Relaxed structures from a DFT study of an O vacancy near the interface of HfO2/SiO2 on Si(110)

They can include metastable forms and reference structures, such as a clean host or a free molecule. Learned potentials proposed many of the starting structures, and made any amorphous part.

A periodic cell (H4Hf34O129Si122), relaxed in r2SCAN:
289
Lattice="10.8885 0 0 0 11.549 0 -0.6497 0.8591 35.8661" pbc="T T T"
Si 2.395 5.855 0.17
Si 2.541 9.868 0.245
Si 8.017 5.998 0.278
Si 1.174 7.912 0.317
Si 6.707 7.974 0.265
Si 7.901 10.038 0.335
Si 6.755 3.962 0.351
Si 6.492 0.378 0.517
Si 8.098 2.049 0.514
Si 2.582 2.138 0.467
Si 1.1 3.942 0.535
Si 1.225 0.229 0.555
Si 3.919 5.961 2.09
Si 5.3 7.906 2.191
Si 3.88 9.8 2.225
Si 5.349 4.066 2.284
Si 9.329 5.976 2.278
Si 10.718 7.914 2.287
Si 9.321 9.851 2.273
Si 5.177 0.205 2.401
Si 9.426 2.097 2.42
Si 3.925 2.178 2.382
Si 10.69 4.053 2.447
Si 10.759 0.17 2.451
Si 2.585 5.982 4.13
Si 6.649 4.068 4.248
Si 8 5.991 4.221
Si 1.181 7.887 4.219
Si 6.608 7.889 4.175
Si 2.561 9.791 4.206
Si 7.987 9.804 4.221
Si 1.238 0.183 4.311
Si 6.629 0.182 4.252
Si 7.977 2.115 4.267
Si 2.539 2.154 4.283
Si 1.2 4.084 4.313
Si 3.904 5.973 6.122
Si 5.272 7.886 6.117
Si 3.922 9.807 6.143
Si 5.271 0.192 6.166
Si 10.714 0.189 6.173
Si 3.923 2.13 6.186
Si 9.357 2.125 6.19
Si 5.277 4.057 6.17
Si 10.716 4.062 6.23
Si 9.349 5.981 6.156
Si 10.733 7.886 6.167
Si 9.351 9.805 6.161
Si 6.623 0.197 8.089
Si 2.565 2.124 8.115
Si 7.99 2.126 8.121
Si 6.624 4.045 8.111
Si 2.572 5.955 8.106
Si 7.979 5.975 8.066
Si 1.214 7.891 8.089
Si 6.601 7.881 8.054
Si 2.569 9.814 8.086
Si 7.97 9.801 8.089
Si 1.211 11.737 8.052
Si 1.198 4.044 8.157
Si 9.389 5.981 9.943
Si 10.683 11.726 9.896
Si 9.386 2.121 10.035
Si -0.151 7.899 10.004
Si 5.235 7.872 9.979
Si 3.903 9.817 10.049
Si 9.339 9.805 10.011
Si 5.258 11.747 10.007
Si 3.884 2.133 10.078
Si 5.304 4.018 10.077
Si -0.172 4.065 10.088
Si 3.907 5.917 10.086
Si 8.054 5.976 11.838
Si 6.668 7.856 11.823
Si 1.131 11.734 11.765
Si 2.385 2.168 11.937
Si 6.796 4.009 11.939
Si 1.253 7.846 11.902
Si 6.648 11.768 11.891
Si 8.088 2.056 12.002
Si 2.513 9.834 11.985
Si 8.001 9.808 11.971
Si 1.028 4.063 12.14
Si 2.562 5.92 12.071
Si 5.125 0.439 13.643
Si 5.351 4.069 13.742
Si 5.342 7.965 13.729
Si -0.123 11.685 13.707
Si 3.793 2.343 13.758
Si 9.275 5.995 13.822
Si -0.07 7.775 13.801
Si 9.486 9.672 13.847
Si 4.094 9.912 13.756
Si 4.033 5.957 13.965
Si 9.24 1.88 14.102
Si 10.432 3.982 14.131
O 1.255 11.791 14.672
H 5.867 0.654 14.887
H 8.293 6.205 14.924
O 6.35 8.323 14.983
O 0.853 7.811 15.202
O 3.248 2.74 15.295
O 8.767 9.316 15.302
O 8.258 1.466 15.393
O 5.583 3.918 15.408
O 3.841 9.728 15.39
O 3.464 5.442 15.455
O 0.242 4.216 15.639
Si 7.282 9.217 15.937
O 6.857 10.775 16.122
Si 4.048 3.987 16.157
Si 1.251 11.521 16.252
O 0.422 10.143 16.446
Si 7.631 0.575 16.61
Si 0.938 8.614 16.591
Si 3.447 9.922 16.917
O 0.483 1.165 16.961
O 2.682 11.354 16.978
Si -0.166 4.494 17.16
O 2.432 8.679 17.22
O 9.375 5.393 17.319
O 7.206 8.487 17.363
O 6.554 1.417 17.506
O 8.802 11.645 17.635
O -0.025 7.983 17.699
O 10.376 3.166 18.014
O 1.018 5.245 17.97
O 4.555 9.94 18.103
Si 0.471 1.945 18.348
O 7.052 5.891 18.644
Si 8.644 5.768 18.686
O 1.943 2.358 18.919
Si 6.544 1.808 19.08
Hf 3.677 3.724 19.245
O 8.99 7.336 19.163
Hf 6.865 7.952 19.184
Si 10.501 7.984 19.249
O 7.338 3.172 19.323
Hf 9.144 11.127 19.481
O -0.078 1.025 19.607
Si 1.235 5.502 19.571
O 5.019 2.086 19.674
O 2.834 5.529 19.732
O 4.781 7.912 19.655
Si 4.245 9.494 19.65
O 7.737 9.633 19.892
O 7.272 0.623 19.963
O 0.588 6.941 20.008
O 10.406 9.434 19.971
O 9.013 4.997 20.067
O 2.747 9.817 20.106
O 5.029 4.804 20.399
O 0.586 4.322 20.465
Hf 7.006 4.57 20.689
O 5.25 10.123 20.752
Hf 1.607 1.518 21.017
O 3.023 3.004 21.024
O 6.71 6.731 21.01
Hf 4.515 6.663 21.408
O 9.056 11.307 21.517
Hf 6.929 10.791 21.609
O 3.174 0.527 21.726
Hf 4.587 2.139 21.931
Hf 10.103 4.67 21.903
O 6.38 3.094 22.027
O 3.104 7.982 21.991
O 0.736 11.238 21.962
O 9.556 7.459 22.083
Hf 2.491 10.032 22.106
Hf 10.002 9.448 22.221
O 8.08 5.037 22.507
O 7.816 9.232 22.61
O 5.648 12.047 22.59
O 9.447 2.891 22.667
O 1.027 2.204 22.779
O 3.414 5.581 22.75
Hf 7.748 7.135 22.806
O 0.96 8.804 22.915
O 0.536 5.559 22.962
O 5.614 7.422 23.087
Hf 10.146 0.902 23.195
Hf 1.788 6.999 23.418
O 3.756 2.91 23.666
Hf 7.575 2.93 23.721
O 3.777 10.048 23.727
O 8.22 0.981 23.829
O 9.825 10.523 23.879
O 5.981 4.698 24.423
Hf 4.018 4.859 24.504
Hf 4.96 11.712 24.541
Hf 4.874 8.522 24.597
O 6.275 10.155 24.584
Hf 1.904 2.321 24.707
O 8.345 6.717 24.735
O 6.051 1.897 24.773
O 3.338 7.126 24.795
O 0.185 1.191 24.975
O 3.121 0.798 25.221
O 2.09 4.297 25.239
O 0.693 6.827 25.332
Hf 8.272 10.557 25.36
O 7.959 3.532 25.619
Hf 7.15 5.459 26
O 5.869 7.104 25.971
O 9.68 9.212 25.959
Hf 9.801 7.34 26.102
O 8.877 12.047 26.435
O 3.9 5.43 26.624
O 4.507 9.252 26.57
O 5.248 11.823 26.604
Hf 6.447 2.354 26.72
Hf 1.756 5.696 26.778
O 1.595 2.072 26.856
O 7.359 9.872 27.031
Hf -0.11 12.092 27.017
O 4.403 2.583 27.164
O 8.575 6.153 27.318
O 1.733 10.857 27.345
Hf 3.246 0.816 27.385
O 6.238 4.282 27.392
Hf 4.465 7.356 27.437
O 0.143 4.694 27.541
O 2.45 7.565 27.58
Hf 5.722 10.23 27.896
O -0.126 7.437 27.966
Hf 1.119 9.059 28.247
Hf 4.398 4.194 28.404
O 2.459 4.574 28.449
O -0.509 10.472 28.441
O 6.811 1.625 28.491
O -0.439 1.778 28.452
Hf 1.033 3.064 28.675
O 5.357 8.521 28.912
Hf 9.769 5.687 28.967
O 4.907 6.074 29.004
O 4.282 11.454 28.99
O 2.625 1.851 29.237
O 8.027 11.287 29.644
O 8.252 4.63 29.708
Si 9.504 10.647 29.807
Si 7.302 1.158 29.947
O 0.192 4.35 30.112
O 1.73 8.981 30.058
O 4.676 3.305 30.297
O 9.23 9.172 30.308
Hf 4.092 1.152 30.573
O 8.335 2.195 30.603
O 9.745 6.745 30.638
Hf 5.359 7.23 30.615
O -0.483 11.496 30.839
O 6.018 0.919 30.893
O 7.227 7.555 31.01
Si 8.168 3.746 31.053
Si 8.789 7.911 31.192
O 3.987 8.409 31.344
Si 2.392 8.492 31.474
O 0.423 2.315 31.613
Si 0.052 3.901 31.685
Si 5.186 4.053 31.701
O 4.831 5.604 31.687
O 6.784 3.901 31.863
O 1.797 7.041 31.881
Si -0.234 0.9 32.105
O 9.388 4.085 32.09
O 3.278 11.781 32.101
O 1.105 4.661 32.643
O 8.989 8.345 32.738
O 1.994 9.509 32.653
O 4.417 3.113 32.803
O 9.272 1.118 32.913
Si 2.27 11.029 33.124
O 0.844 11.778 33.086
Si 1.286 6.202 33.158
O -0.187 6.629 33.636
Si 9.577 7.686 34.072
Si 4.349 3.064 34.438
Si 8.962 1.158 34.494
O 2.267 6.416 34.453
O 2.739 10.952 34.686
O 8.138 2.497 34.912
O 2.805 3.071 34.919
O 5.11 4.415 34.944
O 8.419 6.892 34.873
H 5.149 8.802 34.944
O 8.185 11.334 34.896
O 5.032 1.694 34.989
O -0.63 8.838 34.986
O -0.503 1.27 35.212
H -0.496 4.627 35.262

A periodic cell (H4Hf34O129Si122, charge +1, net moment 1 μB), relaxed in r2SCAN:
289
Lattice="10.8885 0 0 0 11.549 0 -0.6497 0.8591 35.8661" pbc="T T T"
Si 2.393 5.85 0.159
Si 2.541 9.866 0.235
Si 6.755 3.961 0.347
Si 8.016 5.997 0.268
Si 1.172 7.911 0.309
Si 6.703 7.972 0.258
Si 7.897 10.035 0.329
Si 6.488 0.378 0.514
Si 8.097 2.046 0.509
Si 2.579 2.136 0.461
Si 1.095 3.94 0.529
Si 1.223 0.226 0.551
Si 3.916 5.959 2.082
Si 5.298 7.903 2.183
Si 3.876 9.799 2.219
Si 5.349 4.064 2.281
Si 9.327 5.976 2.272
Si 10.719 7.91 2.282
Si 9.319 9.849 2.268
Si 5.174 0.202 2.397
Si 10.759 0.165 2.447
Si 9.425 2.095 2.417
Si 3.922 2.179 2.377
Si 10.69 4.049 2.444
Si 2.587 5.978 4.123
Si 6.625 0.182 4.248
Si 6.646 4.068 4.245
Si 7.999 5.988 4.215
Si 1.179 7.886 4.215
Si 6.604 7.89 4.167
Si 2.56 9.787 4.199
Si 7.985 9.802 4.215
Si 1.236 0.183 4.308
Si 2.54 2.15 4.278
Si 7.976 2.112 4.262
Si 1.199 4.084 4.31
Si 3.901 5.973 6.116
Si 5.272 7.881 6.111
Si 3.918 9.809 6.139
Si 5.27 0.189 6.164
Si 10.713 0.186 6.167
Si 3.919 2.132 6.185
Si 9.354 2.126 6.187
Si 5.278 4.053 6.167
Si 10.716 4.059 6.226
Si 9.347 5.982 6.15
Si 10.732 7.884 6.16
Si 9.348 9.805 6.155
Si 1.205 0.193 8.049
Si 6.6 7.882 8.047
Si 6.622 0.197 8.09
Si 2.562 2.123 8.113
Si 7.992 2.121 8.12
Si 6.622 4.046 8.11
Si 2.57 5.955 8.1
Si 7.983 5.969 8.064
Si 1.21 7.895 8.082
Si 2.567 9.813 8.083
Si 7.971 9.797 8.083
Si 1.193 4.049 8.157
Si 9.387 5.987 9.946
Si 10.68 11.719 9.893
Si 9.379 2.126 10.041
Si -0.146 7.897 10.002
Si 5.236 7.871 9.972
Si 3.899 9.82 10.047
Si 9.332 9.807 10.011
Si 5.258 11.745 10.006
Si 3.881 2.135 10.077
Si 5.301 4.018 10.075
Si -0.169 4.059 10.095
Si 3.9 5.923 10.079
Si 8.06 5.983 11.844
Si 6.665 7.868 11.816
Si 1.12 11.731 11.767
Si 2.379 2.158 11.927
Si 6.791 4.025 11.933
Si 1.246 7.853 11.906
Si 6.643 11.777 11.897
Si 8.087 2.058 12.01
Si 2.52 9.828 11.989
Si 8.009 9.809 11.978
Si 2.558 5.912 12.067
Si 1.021 4.065 12.151
Si 5.128 0.444 13.652
Si 5.353 4.06 13.739
Si 5.355 7.958 13.731
Si -0.122 11.691 13.714
Si 3.772 2.353 13.758
Si 9.273 5.999 13.83
Si -0.064 7.771 13.814
Si 4.089 9.918 13.775
Si 9.487 9.675 13.862
Si 4.011 5.968 13.963
Si 9.229 1.885 14.113
Si 10.432 3.981 14.145
O 1.257 11.816 14.666
H 5.828 0.724 14.909
H 8.289 6.2 14.931
O 6.366 8.323 14.967
O 0.862 7.807 15.203
O 3.245 2.746 15.29
O 8.773 9.305 15.308
O 8.248 1.469 15.392
O 5.578 3.938 15.397
O 3.453 5.439 15.438
O 3.861 9.702 15.399
O 0.24 4.222 15.64
Si 7.283 9.219 15.944
O 6.857 10.782 16.082
Si 4.044 3.993 16.166
Si 1.258 11.529 16.248
O 0.435 10.146 16.415
Si 7.628 0.57 16.615
Si 0.94 8.617 16.596
Si 3.454 9.92 16.928
O 0.489 1.165 16.963
O 2.698 11.357 16.951
Si -0.172 4.498 17.168
O 2.433 8.683 17.223
O 9.366 5.391 17.311
O 7.19 8.496 17.364
O 6.548 1.408 17.505
O 8.8 11.63 17.624
O -0.034 7.998 17.693
O 10.374 3.163 18.008
O 1.012 5.255 17.964
O 4.557 9.946 18.109
Si 0.472 1.946 18.354
O 7.046 5.9 18.633
Si 8.636 5.77 18.683
O 1.943 2.358 18.919
Si 6.54 1.808 19.084
O 8.988 7.338 19.155
Hf 6.86 7.953 19.198
Si 10.496 7.989 19.249
O 7.329 3.177 19.311
Hf 3.675 3.721 19.268
Hf 9.139 11.126 19.486
O -0.081 1.023 19.605
Si 1.234 5.507 19.568
O 5.015 2.082 19.674
O 2.832 5.53 19.723
O 4.779 7.916 19.657
Si 4.249 9.498 19.662
O 7.738 9.634 19.89
O 7.274 0.624 19.961
O 0.59 6.949 19.998
O 10.405 9.438 19.967
O 9.008 4.996 20.059
O 2.751 9.826 20.11
O 5.027 4.806 20.406
O 0.581 4.327 20.457
Hf 7.005 4.568 20.691
O 5.26 10.122 20.757
Hf 1.606 1.509 21.027
O 3.022 3.005 21.03
O 6.715 6.733 21.006
Hf 4.517 6.667 21.421
O 9.057 11.307 21.515
Hf 6.934 10.795 21.623
O 3.176 0.528 21.735
Hf 4.587 2.14 21.947
Hf 10.102 4.672 21.903
O 6.383 3.091 22.023
O 3.106 7.985 21.992
O 0.737 11.237 21.963
O 9.559 7.458 22.077
Hf 2.494 10.031 22.116
Hf 10.006 9.449 22.224
O 8.08 5.038 22.502
O 7.82 9.23 22.606
O 5.648 12.048 22.594
O 9.45 2.895 22.668
O 1.029 2.203 22.78
O 3.416 5.583 22.753
Hf 7.754 7.135 22.808
O 0.962 8.804 22.919
O 0.539 5.557 22.959
O 5.62 7.422 23.087
Hf 10.146 0.905 23.201
Hf 1.788 6.997 23.424
O 3.757 2.913 23.67
Hf 7.576 2.931 23.723
O 3.781 10.046 23.732
O 8.217 0.982 23.822
O 9.823 10.523 23.879
O 5.985 4.698 24.421
Hf 4.022 4.865 24.511
Hf 4.965 11.71 24.549
Hf 4.881 8.52 24.604
O 6.283 10.153 24.582
Hf 1.907 2.323 24.713
O 8.35 6.721 24.735
O 6.053 1.898 24.773
O 3.344 7.124 24.795
O 0.185 1.193 24.977
O 3.125 0.799 25.223
O 2.093 4.299 25.243
O 0.697 6.827 25.331
Hf 8.276 10.552 25.369
O 7.964 3.531 25.619
Hf 7.155 5.457 26.002
O 5.872 7.101 25.972
O 9.694 9.216 25.964
Hf 9.806 7.342 26.104
O 8.877 12.048 26.436
O 3.902 5.432 26.628
O 4.516 9.252 26.573
O 5.256 11.821 26.607
Hf 6.452 2.352 26.722
Hf 1.757 5.698 26.784
O 1.598 2.071 26.857
O 7.365 9.862 27.035
Hf -0.108 12.09 27.02
O 4.407 2.581 27.164
O 8.579 6.154 27.319
O 1.736 10.857 27.346
Hf 3.25 0.814 27.386
O 6.242 4.281 27.391
Hf 4.471 7.355 27.442
O 0.145 4.691 27.543
O 2.456 7.567 27.582
Hf 5.73 10.229 27.902
O -0.116 7.43 27.966
Hf 1.123 9.059 28.247
Hf 4.4 4.192 28.403
O -0.508 10.471 28.441
O 6.811 1.625 28.495
O -0.435 1.774 28.457
O 2.462 4.574 28.452
Hf 1.036 3.062 28.673
O 5.361 8.521 28.917
Hf 9.771 5.683 28.966
O 4.912 6.071 29.008
O 4.285 11.451 28.992
O 2.629 1.85 29.237
O 8.026 11.284 29.647
O 8.255 4.628 29.711
Si 9.503 10.643 29.805
Si 7.303 1.157 29.951
O 0.195 4.344 30.114
O 1.732 8.984 30.06
O 4.678 3.303 30.297
O 9.229 9.166 30.301
Hf 4.095 1.15 30.57
O 8.338 2.192 30.607
O 9.751 6.74 30.641
Hf 5.362 7.229 30.616
O -0.483 11.488 30.841
O 6.02 0.919 30.899
O 7.23 7.549 31.019
Si 8.17 3.744 31.054
Si 8.792 7.906 31.187
O 3.989 8.406 31.35
Si 2.395 8.492 31.473
O 0.426 2.31 31.622
Si 0.052 3.895 31.685
Si 5.189 4.053 31.697
O 4.832 5.603 31.692
O 6.786 3.899 31.867
O 1.796 7.041 31.882
Si -0.233 0.895 32.103
O 9.389 4.081 32.094
O 3.275 11.785 32.103
O 1.103 4.658 32.648
O 8.999 8.346 32.734
O 1.997 9.505 32.659
O 4.419 3.114 32.804
O 9.272 1.113 32.912
Si 2.268 11.028 33.118
O 0.839 11.772 33.094
Si 1.288 6.198 33.153
O -0.177 6.63 33.655
Si 9.579 7.686 34.066
Si 4.346 3.064 34.432
Si 8.957 1.155 34.487
O 2.272 6.408 34.453
O 2.741 10.953 34.685
O 8.134 2.495 34.911
O 2.803 3.071 34.919
O 8.418 6.893 34.87
H 5.14 8.8 34.941
O 8.178 11.333 34.895
O 5.026 1.695 34.993
O 5.104 4.412 34.951
O 10.248 8.838 34.993
O -0.515 1.266 35.222
H -0.508 4.619 35.264

A periodic cell (H4Hf34O129Si122, charge +2), relaxed in r2SCAN:
289
Lattice="10.8885 0 0 0 11.549 0 -0.6497 0.8591 35.8661" pbc="T T T"
Si 2.392 5.845 0.146
Si 6.696 7.968 0.249
Si 2.544 9.862 0.223
Si 6.75 3.958 0.344
Si 8.017 5.993 0.261
Si 1.167 7.911 0.301
Si 7.893 10.03 0.32
Si 2.576 2.134 0.45
Si 1.218 0.222 0.545
Si 6.481 0.377 0.507
Si 8.098 2.041 0.501
Si 1.087 3.939 0.519
Si 3.91 5.958 2.075
Si 5.296 7.897 2.176
Si 3.87 9.799 2.214
Si 5.348 4.061 2.278
Si 9.324 5.977 2.269
Si 10.721 7.906 2.279
Si 9.315 9.849 2.261
Si 5.171 0.198 2.394
Si 10.761 0.159 2.445
Si 9.423 2.094 2.413
Si 3.916 2.18 2.37
Si 10.692 4.044 2.441
Si 2.588 5.975 4.117
Si 6.619 0.185 4.245
Si 6.642 4.068 4.242
Si 7.998 5.984 4.211
Si 1.176 7.886 4.212
Si 6.6 7.892 4.16
Si 2.559 9.782 4.195
Si 7.983 9.8 4.208
Si 1.233 0.184 4.307
Si 2.54 2.146 4.274
Si 7.976 2.109 4.258
Si 1.198 4.085 4.308
Si 3.898 5.975 6.112
Si 9.344 5.984 6.147
Si 5.272 7.878 6.106
Si 3.914 9.813 6.138
Si 9.343 9.807 6.149
Si 5.269 0.188 6.164
Si 10.71 0.183 6.165
Si 3.915 2.135 6.185
Si 9.35 2.129 6.186
Si 5.279 4.05 6.167
Si 10.715 4.056 6.223
Si 10.729 7.883 6.156
Si 1.199 0.199 8.048
Si 6.597 7.885 8.043
Si 6.619 0.199 8.092
Si 2.558 2.123 8.112
Si 7.993 2.118 8.12
Si 6.618 4.049 8.11
Si 2.568 5.956 8.096
Si 7.984 5.965 8.063
Si 1.205 7.899 8.078
Si 2.565 9.812 8.082
Si 7.97 9.794 8.079
Si 1.187 4.055 8.158
Si 9.384 5.993 9.95
Si 10.677 11.714 9.893
Si 9.373 2.131 10.048
Si -0.144 7.897 10.002
Si 5.235 7.87 9.968
Si 3.894 9.824 10.048
Si 9.326 9.809 10.012
Si 5.256 11.744 10.006
Si 3.877 2.138 10.078
Si 5.298 4.019 10.074
Si -0.167 4.055 10.102
Si 3.893 5.929 10.076
Si 6.662 7.878 11.81
Si 1.111 11.73 11.769
Si 2.375 2.15 11.921
Si 6.785 4.037 11.93
Si 8.062 5.987 11.85
Si 1.238 7.858 11.91
Si 6.638 11.783 11.901
Si 8.084 2.061 12.017
Si 2.524 9.822 11.995
Si 8.015 9.81 11.985
Si 2.554 5.907 12.066
Si 1.015 4.067 12.162
Si 5.13 0.446 13.66
Si 5.352 4.054 13.739
Si 5.364 7.951 13.733
Si -0.122 11.698 13.72
Si 3.757 2.361 13.759
Si 9.268 6.001 13.838
Si -0.062 7.766 13.827
Si 4.086 9.922 13.79
Si 9.489 9.678 13.876
Si 3.994 5.977 13.964
Si 9.217 1.889 14.123
Si 10.431 3.98 14.157
O 1.257 11.845 14.66
H 5.804 0.768 14.923
H 8.282 6.189 14.939
O 6.382 8.324 14.951
O 0.87 7.798 15.204
O 3.241 2.75 15.287
O 8.777 9.3 15.314
O 8.238 1.472 15.39
O 5.573 3.954 15.389
O 3.441 5.436 15.427
O 3.884 9.681 15.406
O 0.24 4.229 15.641
Si 7.283 9.221 15.951
O 6.856 10.786 16.053
Si 4.039 3.998 16.175
Si 1.266 11.535 16.243
O 0.449 10.145 16.375
Si 7.624 0.566 16.622
Si 0.943 8.618 16.597
Si 3.461 9.918 16.937
O 2.713 11.359 16.924
O 0.492 1.157 16.968
Si -0.173 4.501 17.175
O 2.435 8.685 17.222
O 9.363 5.39 17.307
O 7.176 8.5 17.363
O 6.542 1.402 17.505
O 8.799 11.618 17.615
O -0.042 8.014 17.688
O 10.376 3.158 17.999
O 1.013 5.262 17.959
O 4.56 9.951 18.116
Si 0.473 1.944 18.36
O 7.042 5.905 18.623
Si 8.632 5.771 18.681
O 1.944 2.355 18.919
Si 6.535 1.807 19.088
O 8.987 7.339 19.148
Hf 6.857 7.952 19.21
Si 10.491 7.994 19.248
O 7.322 3.178 19.302
Hf 3.671 3.718 19.29
Hf 9.134 11.126 19.491
O -0.084 1.021 19.605
Si 1.236 5.514 19.567
O 5.01 2.079 19.674
O 2.832 5.534 19.719
O 4.778 7.917 19.657
Si 4.252 9.5 19.672
O 7.737 9.635 19.887
O 7.272 0.623 19.96
O 0.594 6.958 19.987
O 10.403 9.443 19.964
O 9.005 4.995 20.053
O 2.753 9.833 20.113
O 0.579 4.334 20.449
O 5.027 4.806 20.413
Hf 7.004 4.566 20.692
O 5.265 10.12 20.764
Hf 1.605 1.499 21.035
O 3.019 3.005 21.038
O 6.719 6.733 21.001
Hf 4.518 6.669 21.429
O 9.057 11.307 21.515
Hf 6.936 10.797 21.635
O 3.178 0.527 21.742
Hf 10.103 4.671 21.902
Hf 4.588 2.14 21.96
O 6.386 3.088 22.021
O 3.107 7.987 21.993
O 0.737 11.236 21.963
O 9.562 7.458 22.072
Hf 2.496 10.029 22.124
Hf 10.009 9.449 22.227
O 8.082 5.038 22.498
O 7.823 9.228 22.605
O 5.648 12.048 22.599
O 9.451 2.894 22.669
O 1.03 2.203 22.781
O 3.416 5.582 22.753
Hf 7.759 7.133 22.809
O 0.964 8.803 22.922
O 0.54 5.556 22.957
O 5.624 7.42 23.086
Hf 10.146 0.905 23.207
Hf 1.788 6.994 23.428
O 3.759 2.914 23.674
Hf 7.577 2.93 23.725
O 3.784 10.044 23.737
O 8.216 0.98 23.821
O 9.823 10.522 23.88
O 5.989 4.697 24.42
Hf 4.026 4.868 24.515
Hf 4.887 8.518 24.607
O 6.287 10.151 24.582
Hf 4.967 11.707 24.555
Hf 1.909 2.325 24.716
O 8.355 6.721 24.735
O 6.054 1.897 24.775
O 3.349 7.12 24.795
O 0.187 1.194 24.979
O 3.128 0.8 25.225
O 2.097 4.301 25.245
O 0.7 6.827 25.331
Hf 8.279 10.55 25.374
O 7.968 3.53 25.62
Hf 7.16 5.456 26.002
O 5.876 7.099 25.973
O 9.7 9.217 25.968
Hf 9.81 7.343 26.105
O 8.878 12.049 26.439
O 3.906 5.432 26.63
O 4.521 9.251 26.574
O 5.26 11.82 26.61
Hf 6.458 2.351 26.724
Hf 1.759 5.7 26.787
O 1.601 2.071 26.857
O 7.369 9.859 27.04
Hf -0.107 12.089 27.022
O 4.411 2.579 27.165
O 8.582 6.154 27.32
O 1.739 10.856 27.347
Hf 3.252 0.814 27.386
O 6.246 4.28 27.391
Hf 4.475 7.354 27.444
O 0.147 4.69 27.544
O 2.461 7.568 27.583
Hf 5.733 10.228 27.903
O -0.11 7.428 27.967
Hf 1.129 9.06 28.245
Hf 4.402 4.192 28.399
O -0.503 10.469 28.442
O 6.816 1.624 28.498
O -0.43 1.77 28.462
O 2.464 4.576 28.453
Hf 1.04 3.062 28.669
O 5.361 8.521 28.921
Hf 9.775 5.683 28.963
O 4.916 6.07 29.011
O 4.288 11.449 28.993
O 2.634 1.852 29.237
O 8.258 4.63 29.714
O 8.034 11.286 29.655
Si 9.509 10.642 29.806
Si 7.308 1.157 29.953
O 0.198 4.341 30.116
O 1.739 8.989 30.061
O 4.684 3.303 30.296
O 9.235 9.165 30.305
Hf 4.1 1.15 30.564
O 8.342 2.193 30.612
O 9.758 6.737 30.645
Hf 5.365 7.231 30.615
O -0.471 11.481 30.845
O 6.024 0.921 30.902
O 7.234 7.545 31.02
Si 8.173 3.745 31.055
Si 8.795 7.902 31.181
O 3.995 8.406 31.361
Si 2.401 8.496 31.471
O 0.431 2.31 31.633
Si 0.054 3.894 31.684
Si 5.195 4.056 31.691
O 4.834 5.604 31.696
O 6.79 3.9 31.872
O 1.796 7.046 31.883
Si -0.226 0.892 32.101
O 9.392 4.08 32.099
O 3.277 11.792 32.106
O 1.103 4.657 32.652
O 9 8.34 32.734
O 1.998 9.506 32.662
O 4.422 3.117 32.801
O 9.275 1.108 32.909
Si 1.293 6.198 33.146
Si 2.27 11.03 33.112
O 0.839 11.774 33.108
O -0.165 6.633 33.675
Si 9.58 7.684 34.061
Si 4.343 3.063 34.421
Si 8.95 1.151 34.475
O 2.281 6.404 34.452
O 2.747 10.954 34.685
O 8.129 2.492 34.906
O 2.8 3.071 34.916
O 8.422 6.887 34.872
H 5.131 8.79 34.935
O 8.163 11.333 34.887
O 5.018 1.694 34.994
O 5.098 4.408 34.958
O 10.235 8.839 35
O -0.533 1.255 35.234
H -0.524 4.605 35.264
